Relaxed structures from a DFT study of an N vacancy near the interface of SiO2 on Si3N4

They can include metastable forms and reference structures, such as a clean host or a free molecule. Learned potentials proposed many of the starting structures, and made any amorphous part.

A periodic cell (H11N80O75Si97, charge +3), relaxed in r2SCAN:
263
Lattice="11.3 0 0 0 11.3 0 0.0291 0.0511 25.4063" pbc="T T T"
O 8.403 8.968 0.001
Si 6.861 8.725 0.233
Si 3.131 9.69 0.22
N 1.778 6.443 0.288
O 6.264 10.256 0.252
O 10.546 10.61 0.274
O 8.998 5.885 0.353
N 10.69 7.861 0.39
Si 9.62 2.229 0.637
O 5.008 6.044 0.748
N 4.178 8.417 0.793
N 1.621 9.216 0.848
O 11.082 2.874 0.938
Si 1.181 1.975 1.003
Si 6.172 4.968 0.986
N 3.656 11.115 1.093
Si 3.439 3.842 1.228
N 8.299 3.073 1.305
Si 10.008 6.606 1.379
Si 5.404 10.961 1.374
O 2.627 2.483 1.631
N 5.094 3.659 1.58
N 9.246 0.824 1.808
N 6.193 1.058 1.836
N 6.633 8.046 1.835
Si 10.614 11.093 1.84
Si 1.502 6.078 1.897
N 11.188 5.455 1.963
N 0.712 0.821 2.172
Si 7.829 1.591 2.156
N 2.71 4.925 2.296
N 7.14 5.355 2.371
Si 5.019 8.357 2.354
Si 5.724 2.506 2.542
Si 1.115 9.041 2.507
Si 3.472 10.554 2.703
Si 8.119 4.005 2.761
N 10.857 9.714 2.81
Si 7.427 6.995 2.949
N 9.181 7.126 2.883
H 10.086 9.054 2.893
N 5.068 10.054 2.873
N 1.442 7.451 3.027
N 7.118 2.694 3.421
Si 11.009 4.598 3.445
H 3.66 6.804 3.465
N 2.192 9.968 3.525
Si 0.732 1.646 3.745
N 0.912 3.377 3.716
N 9.524 3.839 3.734
N 4.41 7.447 3.673
Si 2.399 4.216 3.823
H 9.847 1.981 4.177
N 10.52 1.265 4.431
Si 9.687 6.719 4.529
N 11.183 5.959 4.626
N 6.848 7.411 4.569
N 2.13 1.028 4.71
N 2.458 5.633 4.701
Si 1.363 6.877 4.71
N 3.441 3.478 4.998
N 8.444 5.559 5.074
Si 1.898 10.597 5.121
Si 5.272 7.209 5.162
H 7.374 2.495 5.271
Si 9.035 4.035 5.471
Si 3.177 1.981 5.605
N 0.34 10.433 5.679
Si 10.291 0.32 5.796
N 9.301 7.777 5.834
Si 7.814 6.857 5.916
N 8.077 2.713 5.972
Si 3.338 5.024 5.981
N 4.913 5.642 5.996
N 1.876 7.668 6.181
N 3.101 10.11 6.229
N 8.93 10.691 6.274
H 10.853 5.015 6.393
H 5.55 10.736 6.387
N 5.084 8.268 6.547
N 10.18 4.307 6.661
N 4.131 1.526 6.849
Si 3.377 8.479 6.806
Si 9.312 9.086 6.896
Si 4.29 11.082 7.029
N 10.772 0.873 7.306
N 2.304 5.153 7.367
Si 5.829 5.268 7.447
N 7.033 6.548 7.384
Si 0.365 10.647 7.405
Si 7.503 2.474 7.585
N 6.099 3.537 7.682
N 7.714 9.154 7.731
Si 1.82 6.781 7.753
Si 7.996 10.894 7.776
N 6.795 0.867 7.928
Si 6.358 8.123 7.883
N 10.776 9.282 7.939
N 1.664 0.211 8.142
N 0.632 3.155 8.244
Si 4.744 2.596 8.253
Si 10.28 3.787 8.259
N 3.172 7.668 8.318
Si 0.553 1.494 8.447
N 8.961 2.697 8.509
Si 1.986 4.07 8.675
N 4.234 10.809 8.731
N 4.92 5.544 8.842
N 0.571 6.938 8.927
N 3.301 3.11 8.953
N 8.903 11.166 9.196
Si 5.681 0.349 9.283
Si 0.235 8.597 9.314
Si 4.306 7.01 9.465
N 5.631 8.135 9.469
Si 2.597 10.953 9.472
Si 9.418 1.462 9.627
N 10.236 4.839 9.599
H 5.301 5.008 9.617
N 5.118 1.834 9.792
N 1.688 9.538 9.866
N 11.105 1.271 9.984
N 1.719 4.845 10.179
H 9.404 4.768 10.17
Si 0.246 5.738 10.231
N 6.508 10.613 10.288
Si 3.569 2.284 10.501
N 2.415 0.983 10.68
Si 8.081 11.161 10.704
N 10.894 8.678 10.889
Si 5.88 9.124 10.873
N 8.443 1.571 11.001
N 3.871 6.49 11.043
H 8.79 7.038 11.044
Si 0.639 0.857 11.416
Si 2.934 5.021 11.389
Si 1.166 9.204 11.482
N 3.671 3.477 11.752
N 11.162 6.251 11.847
Si 9.957 7.537 11.784
O 7.058 8.733 11.942
N 4.466 9.185 11.902
Si 3.768 7.646 12.333
N 0.947 10.67 12.285
N 8.724 10.748 12.251
N 2.033 8.002 12.39
Si 9.089 1.169 12.526
N 10.79 1.605 12.608
O 2.226 5.414 12.8
O 5.616 4.754 12.932
Si 1.145 6.613 12.955
Si 7.445 9.936 13.024
N 6.099 11.072 13.024
Si 4.553 3.551 13.297
N 9.614 8.167 13.331
Si 4.614 10.264 13.32
H 10.201 8.968 13.544
O 3.264 11.152 13.503
O 5.427 2.247 13.597
O 8.056 1.632 13.703
N 4.655 7.065 13.754
Si 1.71 10.754 13.818
Si 6.015 5.973 13.927
O 7.464 6.757 13.903
Si 6.517 1.146 13.976
Si 0.138 1.907 14.149
O 1.253 3.066 14.154
O 0.827 6.887 14.524
Si 8.417 7.945 14.54
O 0.902 0.56 14.635
O 3.631 3.767 14.646
O 1.552 9.418 14.671
N 7.568 9.444 14.663
N 4.84 9.56 14.895
O 10.294 2.252 15.209
O 6.18 5.17 15.335
Si 4.513 7.931 15.252
Si 2.267 3.295 15.419
O 6.386 0.529 15.482
Si 1.534 8.02 15.47
Si 6.282 10.188 15.643
O 3.051 7.619 15.847
O 9.133 7.784 15.972
O 2.438 1.874 16.236
O 5.65 7.428 16.319
O 1.521 4.363 16.434
Si 6.332 5.993 16.719
Si 10.252 2.021 16.805
O 10.505 5.793 16.816
O 0.801 8.253 16.879
O 8.75 1.574 17.126
Si 9.308 6.791 17.231
O 6.152 9.955 17.248
O 0.085 0.973 17.258
O 7.83 6.107 17.328
Si 1.692 0.911 17.367
Si 0.218 4.674 17.39
O 1.976 10.589 17.471
O 10.595 3.374 17.59
O 5.464 5.19 17.779
Si 1.217 9.274 18.081
O 4.677 2.833 18.346
Si 7.967 1.813 18.507
O 7.275 3.277 18.562
Si 5.823 10.795 18.597
O 4.372 0.192 18.724
O 6.839 0.717 18.693
O 2.256 1.6 18.73
Si 5.803 3.938 18.725
O 9.669 7.514 18.655
O 11.1 9.727 18.733
O 0.635 5.146 18.871
Si 3.83 1.674 19.096
O 2.103 8.41 19.166
Si 9.97 8.864 19.507
O 9.053 1.531 19.673
O 8.56 9.619 19.738
O 6.011 9.867 19.924
O 5.753 4.614 20.197
O 3.87 6.581 20.197
Si 2.526 7.476 20.428
Si 0.763 4.996 20.463
O 3.957 2.137 20.647
O 1.849 3.822 20.716
Si 7.364 9.892 20.806
O 1.346 6.453 20.931
O 10.577 8.754 21.032
Si 4.856 5.624 21.075
Si 8.95 1.024 21.196
O 10.675 4.564 21.259
O 7.65 0.065 21.47
Si 3.161 3.262 21.472
O 10.217 0.098 21.601
O 2.897 8.474 21.678
O 8.942 2.438 22.008
O 3.987 4.575 21.98
O 5.802 6.543 22.013
O 7.28 8.766 21.984
Si 10.801 9.979 22.082
O 1.081 10.278 22.35
Si 10.043 3.565 22.393
O 2.68 2.463 22.781
Si 6.825 7.47 22.83
Si 2.15 9.204 22.877
O 11.257 2.672 22.986
O 8.12 6.588 23.287
O 10.105 9.463 23.463
Si 1.401 2.931 23.599
O 9.347 4.357 23.652
O 1.438 4.617 23.698
O 1.262 8.123 23.728
O 3.668 6.606 23.958
O 3.176 9.823 24.014
Si 8.368 5.41 24.364
N 6.116 7.904 24.367
Si 2.538 5.521 24.475
H 9.486 1.803 24.678
O 1.53 1.89 24.861
O 6.939 4.818 24.957
Si 4.703 7.249 25.048
Si 9.955 9.296 25.038
O 3.381 4.277 25.107
Si 1.032 7.941 25.299

A periodic cell (H11N80O75Si97, charge +1), relaxed in r2SCAN:
263
Lattice="11.3 0 0 0 11.3 0 0.0291 0.0511 25.4063" pbc="T T T"
N 1.735 6.479 0.245
O 9.052 5.82 0.344
Si 6.785 8.868 0.332
Si 3.136 9.818 0.329
N 10.64 7.893 0.423
O 10.423 10.656 0.414
O 5.079 6.026 0.647
O 6.253 10.348 0.689
Si 9.411 2.101 0.769
Si 6.158 4.849 0.928
N 4.135 8.398 0.86
N 1.602 9.224 0.892
N 3.64 11.25 0.92
Si 1.037 1.962 0.985
O 10.879 2.795 0.968
Si 3.482 3.815 1.08
N 8.094 2.984 1.346
O 2.466 2.593 1.445
Si 10.02 6.582 1.38
N 5.105 3.591 1.508
Si 5.098 11.09 1.625
Si 1.554 6.079 1.854
N 6.623 7.996 1.879
N 9.052 0.796 2.035
N 11.233 5.466 1.955
Si 10.503 11.107 1.994
N 0.615 0.848 2.237
N 2.807 4.978 2.155
N 5.91 1.098 2.307
Si 7.54 1.599 2.34
N 7.132 5.323 2.308
Si 5.042 8.416 2.308
Si 1.19 9.074 2.567
Si 8.039 3.95 2.781
Si 5.367 2.641 2.927
Si 7.412 6.9 2.916
N 9.172 7.053 2.906
N 10.888 9.697 2.897
H 10.146 9.009 2.998
N 4.974 9.97 3.041
N 1.554 7.404 3.058
Si 11.064 4.542 3.393
N 6.982 2.831 3.57
Si 2.631 4.091 3.577
H 3.419 7.204 3.614
N 1.026 3.392 3.653
N 9.553 3.806 3.665
N 2.205 9.903 3.682
Si 0.755 1.694 3.787
N 3.95 2.945 3.936
N 4.242 7.744 3.911
H 9.76 1.668 3.963
Si 3.783 9.541 4.112
N 10.532 1.323 4.513
Si 9.713 6.628 4.526
N 11.227 5.896 4.631
N 6.76 7.193 4.566
N 2.549 5.377 4.699
Si 1.457 6.691 4.688
N 2.041 1.19 4.894
N 8.504 5.453 5.113
Si 1.822 10.785 5.092
H 7.391 2.491 5.237
Si 5.234 7.025 5.259
Si 9.105 3.903 5.409
Si 3.302 2.324 5.469
N 0.324 10.406 5.719
Si 10.284 0.317 5.816
N 9.249 7.712 5.81
Si 7.802 6.726 5.895
N 3.323 10.066 5.892
N 8.106 2.629 5.97
Si 3.207 4.725 6.114
N 4.805 5.485 6.061
N 1.965 7.57 6.164
H 10.99 4.799 6.321
N 8.937 10.637 6.274
H 5.677 10.681 6.288
N 10.27 4.145 6.606
N 5.104 8.172 6.581
N 4.224 1.546 6.7
Si 3.414 8.394 6.827
Si 9.296 9.016 6.864
Si 4.42 11.14 6.868
N 10.73 0.814 7.369
N 7.009 6.462 7.377
Si 0.318 10.587 7.413
N 2.191 5.151 7.453
Si 5.803 5.176 7.464
Si 7.522 2.426 7.562
N 6.12 3.479 7.708
N 7.716 9.092 7.733
Si 1.807 6.766 7.778
Si 8.006 10.831 7.761
N 6.816 0.803 7.91
Si 6.382 8.044 7.894
N 10.755 9.211 7.946
N 1.686 0.118 8.067
Si 4.717 2.526 8.154
Si 10.295 3.72 8.23
N 0.632 3.077 8.313
Si 0.585 1.42 8.432
N 3.168 7.658 8.357
N 8.966 2.651 8.519
N 4.253 10.764 8.575
Si 1.961 4.019 8.709
N 3.307 3.079 8.924
N 4.911 5.493 8.869
N 0.581 6.929 8.977
Si 5.686 0.292 9.217
N 8.896 11.094 9.196
Si 0.225 8.574 9.333
Si 2.627 10.903 9.397
Si 4.313 6.962 9.48
N 5.645 8.079 9.483
Si 9.447 1.387 9.589
N 10.241 4.812 9.56
H 5.272 4.945 9.644
N 5.105 1.764 9.723
N 1.695 9.517 9.865
N 11.131 1.154 9.972
H 9.382 4.763 10.09
N 1.699 4.786 10.224
Si 0.238 5.7 10.235
N 6.485 10.58 10.284
Si 3.595 2.244 10.45
N 2.448 0.93 10.627
Si 8.068 11.127 10.69
N 10.909 8.67 10.921
Si 5.884 9.086 10.869
N 8.474 1.523 10.98
N 3.872 6.449 11.06
H 8.806 7.035 11.053
Si 0.676 0.799 11.394
Si 2.93 4.977 11.399
Si 1.196 9.178 11.483
N 3.696 3.435 11.732
Si 9.973 7.522 11.8
N 11.161 6.224 11.861
O 7.055 8.696 11.949
N 4.47 9.149 11.908
N 8.724 10.704 12.238
Si 3.776 7.608 12.342
N 0.994 10.639 12.296
N 2.046 7.968 12.396
Si 9.113 1.12 12.499
N 10.815 1.552 12.594
O 2.235 5.38 12.82
O 5.638 4.73 12.945
Si 1.154 6.584 12.962
Si 7.45 9.903 13.021
N 6.111 11.041 13.019
Si 4.575 3.516 13.272
Si 4.624 10.239 13.313
N 9.622 8.142 13.353
O 3.293 11.154 13.51
O 5.462 2.224 13.577
H 10.206 8.947 13.561
O 8.084 1.59 13.684
N 4.667 7.035 13.768
Si 1.744 10.738 13.826
Si 6.026 5.945 13.949
O 7.476 6.732 13.936
Si 6.542 1.116 13.959
Si 0.155 1.87 14.132
O 1.277 3.023 14.124
O 0.846 6.88 14.534
O 0.915 0.528 14.644
O 3.653 3.727 14.624
Si 8.424 7.931 14.563
O 1.615 9.398 14.678
N 7.568 9.426 14.668
N 4.843 9.537 14.89
O 10.319 2.243 15.192
Si 4.528 7.909 15.261
Si 2.279 3.278 15.394
O 6.186 5.148 15.363
O 6.399 0.513 15.468
Si 1.558 8.007 15.486
Si 6.278 10.177 15.645
O 3.071 7.588 15.868
O 9.138 7.804 16.001
O 2.433 1.876 16.242
O 5.676 7.418 16.321
O 1.536 4.378 16.373
Si 6.355 5.985 16.74
Si 10.261 2.048 16.795
O 10.532 5.826 16.816
O 0.819 8.271 16.884
O 8.743 1.657 17.1
O 6.116 9.961 17.247
O 0.08 0.991 17.267
O 7.86 6.102 17.332
Si 9.331 6.809 17.261
Si 1.689 0.926 17.39
Si 0.257 4.701 17.363
O 1.969 10.606 17.494
O 10.627 3.406 17.557
O 5.49 5.207 17.817
Si 1.226 9.279 18.108
O 4.679 2.877 18.41
Si 7.975 1.835 18.504
O 6.841 0.736 18.624
O 7.279 3.295 18.627
Si 5.815 10.822 18.596
O 4.372 0.236 18.739
O 2.255 1.632 18.74
O 9.685 7.522 18.688
Si 5.813 3.974 18.799
O 0.719 5.16 18.825
O 11.108 9.716 18.766
Si 3.823 1.71 19.144
O 2.134 8.422 19.165
O 9.079 1.493 19.628
Si 9.97 8.876 19.565
O 8.547 9.62 19.738
O 6.011 9.9 19.916
O 5.772 4.68 20.25
O 3.878 6.617 20.253
Si 0.777 5.02 20.432
Si 2.526 7.51 20.467
O 3.937 2.155 20.694
O 1.87 3.862 20.71
Si 7.358 9.919 20.817
O 1.327 6.484 20.902
O 10.649 4.602 21.138
O 10.546 8.795 21.094
Si 8.953 1.052 21.181
Si 4.865 5.675 21.153
O 7.637 0.111 21.431
Si 3.144 3.291 21.527
O 10.203 0.127 21.616
O 2.843 8.509 21.704
O 8.905 2.502 21.91
O 3.991 4.597 22.011
O 7.262 8.816 21.996
O 5.803 6.601 22.082
Si 10.791 10.023 22.161
Si 10.012 3.628 22.308
O 1.073 10.312 22.378
O 2.625 2.497 22.813
O 11.229 2.73 22.85
Si 6.796 7.568 22.925
Si 2.117 9.214 22.95
O 8.098 6.698 23.368
O 9.326 4.453 23.522
O 10.082 9.571 23.546
Si 1.316 2.962 23.602
O 1.382 4.652 23.69
O 1.147 8.153 23.73
O 3.637 6.68 23.947
O 3.14 9.74 24.079
Si 8.367 5.44 24.356
Si 2.514 5.569 24.444
N 6.051 8.076 24.404
H 9.289 1.651 24.807
O 1.29 1.879 24.811
O 6.971 4.785 24.894
O 3.409 4.318 24.971
Si 4.676 7.297 25.072
Si 9.893 9.346 25.126
Si 0.997 8.001 25.327
O 8.355 9.068 25.403

A periodic cell (H11N80O75Si97, charge +1), relaxed in HSE06:
263
Lattice="11.3 0 0 0 11.3 0 0.0291 0.0511 25.4063" pbc="T T T"
O 8.295 9.006 0.063
O 9.058 5.795 0.332
N 1.701 6.444 0.261
N 10.612 7.848 0.431
Si 6.748 8.841 0.374
Si 3.063 9.73 0.403
O 10.406 10.613 0.365
O 6.173 10.37 0.488
O 5.066 6.058 0.707
Si 9.468 2.159 0.756
Si 1.066 1.97 0.926
Si 6.175 4.9 0.943
N 4.129 8.449 0.916
N 1.539 9.183 0.925
O 10.946 2.818 0.971
Si 3.505 3.819 1.059
N 3.531 11.167 1.275
O 2.532 2.537 1.378
N 8.174 3.06 1.356
Si 10.003 6.529 1.405
N 5.134 3.616 1.471
Si 5.275 11.054 1.62
Si 1.504 6.018 1.864
Si 10.502 11.085 1.935
N 9.101 0.832 1.97
N 11.202 5.378 1.969
N 6.564 8.13 1.966
N 0.676 0.775 2.108
N 2.771 4.922 2.141
N 5.995 1.149 2.157
Si 7.625 1.662 2.3
N 7.144 5.372 2.319
Si 4.931 8.453 2.507
Si 1.068 8.954 2.586
Si 8.071 4.006 2.817
Si 5.432 2.667 2.863
Si 7.389 6.971 2.949
N 9.176 7.048 2.904
N 10.797 9.665 2.861
N 1.466 7.33 3.046
H 10.016 9.023 2.959
Si 3.292 10.825 2.972
N 4.878 10.115 3.065
Si 11.098 4.46 3.433
H 3.727 6.677 3.395
N 7.017 2.829 3.539
N 1.08 3.26 3.639
Si 2.655 4.022 3.566
N 2.104 9.853 3.59
Si 0.88 1.538 3.677
N 9.579 3.737 3.715
N 4.363 7.383 3.736
N 4.031 2.917 3.872
H 10.018 1.927 4.105
N 2.425 0.882 4.483
N 10.678 1.234 4.455
Si 9.733 6.585 4.517
N 11.242 5.814 4.63
N 6.817 7.254 4.597
N 2.548 5.294 4.671
Si 1.488 6.632 4.676
N 8.479 5.434 5.056
Si 1.922 10.531 5.145
H 7.435 2.435 5.237
Si 5.233 7.013 5.179
Si 3.443 2.26 5.404
Si 9.092 3.913 5.447
N 0.375 10.438 5.729
Si 10.326 0.292 5.796
N 9.312 7.656 5.824
Si 7.825 6.725 5.893
N 8.132 2.596 5.971
N 4.833 5.444 6.019
Si 3.245 4.704 6.088
N 1.956 7.493 6.129
N 3.101 10.018 6.262
N 8.972 10.615 6.252
H 10.908 4.888 6.379
H 5.557 10.594 6.38
N 5.085 8.109 6.547
N 4.214 1.493 6.711
N 10.204 4.221 6.668
Si 3.395 8.381 6.778
Si 9.325 8.996 6.853
Si 4.298 11.061 6.955
N 10.728 0.819 7.353
N 2.215 5.1 7.42
Si 5.808 5.164 7.435
N 7.025 6.437 7.361
Si 0.349 10.606 7.432
Si 7.513 2.404 7.564
N 6.114 3.456 7.677
Si 1.825 6.723 7.746
N 7.722 9.069 7.683
Si 8.008 10.809 7.734
Si 6.363 8.025 7.833
N 6.817 0.787 7.902
N 10.785 9.212 7.931
N 1.657 0.178 8.132
Si 4.718 2.505 8.154
N 0.597 3.098 8.317
Si 10.265 3.74 8.274
N 3.163 7.622 8.321
Si 0.546 1.445 8.452
N 8.95 2.652 8.527
Si 1.96 4.002 8.695
N 4.23 10.801 8.68
N 4.921 5.473 8.845
N 3.291 3.041 8.911
N 0.589 6.902 8.947
Si 5.686 0.303 9.232
N 8.897 11.079 9.175
Si 0.252 8.552 9.308
Si 4.311 6.952 9.433
N 5.645 8.072 9.438
Si 2.611 10.927 9.433
Si 9.427 1.376 9.579
N 10.229 4.819 9.604
H 5.31 4.95 9.621
N 5.121 1.788 9.737
N 1.698 9.513 9.857
N 11.1 1.175 9.983
N 1.713 4.783 10.205
H 9.391 4.77 10.164
Si 0.254 5.7 10.228
N 6.495 10.569 10.269
Si 3.59 2.244 10.45
N 2.424 0.949 10.666
Si 8.074 11.102 10.671
Si 5.891 9.069 10.828
N 10.921 8.642 10.895
N 8.457 1.498 10.966
N 3.881 6.447 11.028
H 8.819 7 11.052
Si 0.665 0.804 11.39
Si 2.946 4.984 11.376
Si 1.192 9.172 11.466
N 3.698 3.442 11.721
Si 9.988 7.504 11.786
N 11.188 6.221 11.859
O 7.065 8.687 11.914
N 4.489 9.131 11.882
N 8.731 10.692 12.223
Si 3.787 7.6 12.31
N 0.968 10.631 12.282
N 2.062 7.98 12.39
Si 9.108 1.108 12.481
N 10.807 1.55 12.591
O 2.26 5.396 12.8
O 5.644 4.716 12.944
Si 1.177 6.594 12.952
Si 7.45 9.89 12.99
N 6.113 11.029 12.995
Si 4.571 3.51 13.257
N 9.626 8.137 13.332
Si 4.632 10.218 13.279
H 10.196 8.952 13.529
O 3.292 11.114 13.472
O 5.45 2.211 13.56
O 8.077 1.586 13.658
N 4.679 7.029 13.744
Si 1.741 10.731 13.797
Si 6.539 1.107 13.927
Si 6.032 5.939 13.933
O 7.482 6.722 13.923
Si 0.151 1.873 14.123
O 1.237 3.059 14.145
O 0.865 6.89 14.525
Si 8.427 7.928 14.536
O 0.956 0.553 14.614
O 3.643 3.713 14.607
N 7.568 9.417 14.639
O 1.587 9.414 14.679
N 4.851 9.531 14.862
O 10.306 2.206 15.187
Si 4.539 7.906 15.229
O 6.405 0.507 15.438
Si 2.268 3.3 15.388
O 6.19 5.15 15.351
Si 1.571 8.02 15.475
Si 6.281 10.174 15.608
O 3.084 7.601 15.839
O 9.134 7.806 15.979
O 2.415 1.907 16.251
O 5.68 7.42 16.3
O 1.558 4.416 16.376
Si 6.362 5.993 16.719
Si 10.269 2.064 16.79
O 10.537 5.852 16.822
O 0.863 8.276 16.895
O 8.752 1.7 17.122
Si 9.325 6.826 17.246
O 6.114 9.975 17.217
O 0.08 1.008 17.282
O 7.862 6.111 17.318
Si 1.687 0.949 17.392
Si 0.272 4.731 17.351
O 10.656 3.428 17.525
O 1.964 10.631 17.507
O 5.508 5.215 17.804
Si 1.228 9.301 18.112
O 4.689 2.9 18.409
Si 7.979 1.845 18.52
O 6.859 0.734 18.608
Si 5.824 10.831 18.567
O 4.39 0.259 18.729
O 2.269 1.645 18.74
O 7.279 3.299 18.675
O 9.659 7.546 18.677
Si 5.819 3.996 18.799
O 0.718 5.189 18.82
O 11.097 9.719 18.752
Si 3.836 1.728 19.13
O 2.129 8.483 19.21
O 9.074 1.484 19.648
Si 9.963 8.887 19.559
O 8.544 9.622 19.78
O 6.01 9.908 19.891
O 5.758 4.728 20.238
O 3.878 6.692 20.298
Si 0.777 5.059 20.422
Si 2.52 7.571 20.504
O 3.942 2.185 20.679
O 1.867 3.9 20.704
Si 7.331 9.931 20.823
O 1.331 6.519 20.905
O 10.648 4.634 21.126
O 10.562 8.811 21.083
Si 8.928 1.056 21.198
Si 4.861 5.711 21.154
O 7.602 0.127 21.437
Si 3.147 3.322 21.5
O 10.152 0.118 21.676
O 2.824 8.574 21.758
O 8.901 2.516 21.907
O 3.986 4.625 21.997
O 7.2 8.847 22.019
O 5.798 6.607 22.108
Si 10.752 10.009 22.184
Si 9.997 3.658 22.283
O 1.022 10.341 22.452
O 2.627 2.519 22.78
O 11.219 2.774 22.834
Si 6.774 7.585 22.946
Si 2.098 9.276 23.004
O 8.09 6.739 23.384
O 9.294 4.484 23.483
O 10.033 9.483 23.54
Si 1.318 2.993 23.558
O 1.399 4.67 23.679
O 1.178 8.174 23.771
O 3.623 6.722 24.004
O 3.09 9.873 24.169
Si 8.356 5.461 24.346
N 6.034 8.06 24.441
Si 2.517 5.579 24.455
H 9.348 1.742 24.784
O 1.301 1.894 24.756
O 6.954 4.833 24.895
O 3.426 4.333 24.957
Si 4.662 7.319 25.138
Si 9.856 9.293 25.127
Si 0.96 7.958 25.344
